Relaxed surfaces of CaO (Fm-3m)

Miller indices refer to the conventional cell with roughly a = 4.8 Å. A slab's termination, or an adsorbate's site, needn't be the most stable one. Unless it was free, the lattice is the bulk crystal's, which may come from another functional.

A (111) slab (6 Ca and 6 O atoms), relaxed in r2SCAN:
12
Lattice="3.3903 0 0 0 5.8722 0 0 0 23.3245" pbc="T T F"
Ca 0 5.715 7.856
O 1.695 0.818 8.8
O 0 4.035 9.054
Ca 0 2.059 10.132
Ca 1.695 4.854 10.407
O 0 0 11.662
O 1.695 2.936 11.662
Ca 1.695 1.019 12.917
Ca 0 3.814 13.193
O 0 1.837 14.271
O 1.695 5.054 14.525
Ca 0 0.158 15.469

A (111) slab with F added as an adsorbate (12 Ca, 1 F and 12 O atoms, net moment 1 μB), relaxed in r2SCAN with the first 14 atoms held:
25
Lattice="3.3903 5.8722 0 -3.3903 5.8722 0 0 0 23.3245" pbc="T T F"
Ca 0 5.715 6.606
Ca 0 11.587 6.606
O -1.695 6.691 7.55
O 1.695 6.691 7.55
O 0 4.035 7.804
O 0 9.907 7.804
Ca 0 2.059 8.882
Ca 0 7.931 8.882
Ca -1.695 4.854 9.157
Ca 1.695 4.854 9.157
O 0 0 10.412
O -1.695 2.936 10.412
O 1.695 2.936 10.412
O 0 5.872 10.412
Ca -1.695 6.856 11.673
Ca 1.695 6.873 11.734
Ca 0.005 3.864 11.968
Ca -0.005 9.736 11.97
O 0.042 1.827 13.038
O -0.042 7.698 13.038
O -1.695 5.018 13.114
O 1.695 5.093 13.274
Ca -0.114 5.949 14.403
Ca -3.275 5.951 14.403
F -1.695 6.141 15.909

A (111) slab with F added as an adsorbate (12 Ca, 1 F and 12 O atoms, net moment 1 μB), relaxed in HSE06+D4 with the first 14 atoms held:
25
Lattice="3.3903 5.8722 0 -3.3903 5.8722 0 0 0 23.3245" pbc="T T F"
Ca 0 5.715 6.606
Ca 0 11.587 6.606
O -1.695 6.691 7.55
O 1.695 6.691 7.55
O 0 4.035 7.804
O 0 9.907 7.804
Ca 0 2.059 8.882
Ca 0 7.931 8.882
Ca -1.695 4.854 9.157
Ca 1.695 4.854 9.157
O 0 0 10.412
O -1.695 2.936 10.412
O 1.695 2.936 10.412
O 0 5.872 10.412
Ca -1.68 6.858 11.646
Ca 1.653 6.863 11.692
Ca 0.003 3.925 11.92
Ca -0.004 9.705 11.92
O -0.041 7.718 12.957
O -1.675 5.024 13.078
O 0.036 1.848 13.192
O 1.708 5.103 13.253
Ca -0.083 6.066 14.333
Ca -3.248 5.739 14.422
F -1.667 6.123 15.876

A (111) slab (12 Ca and 12 O atoms), relaxed in HSE06+D4 with the first 14 atoms held:
24
Lattice="3.3903 5.8722 0 -3.3903 5.8722 0 0 0 23.3245" pbc="T T F"
Ca 0 5.715 6.606
Ca 0 11.587 6.606
O -1.695 6.691 7.55
O 1.695 6.691 7.55
O 0 4.035 7.804
O 0 9.907 7.804
Ca 0 2.059 8.882
Ca 0 7.931 8.882
Ca -1.695 4.854 9.157
Ca 1.695 4.854 9.157
O 0 0 10.412
O -1.695 2.936 10.412
O 1.695 2.936 10.412
O 0 5.872 10.412
Ca -1.695 6.897 11.656
Ca 1.695 6.897 11.656
Ca 0 3.811 11.933
Ca 0 9.683 11.933
O 0 1.845 13.003
O 0 7.718 13.003
O -1.695 5.058 13.268
O 1.695 5.058 13.268
Ca 0 0.164 14.182
Ca 0 6.036 14.182
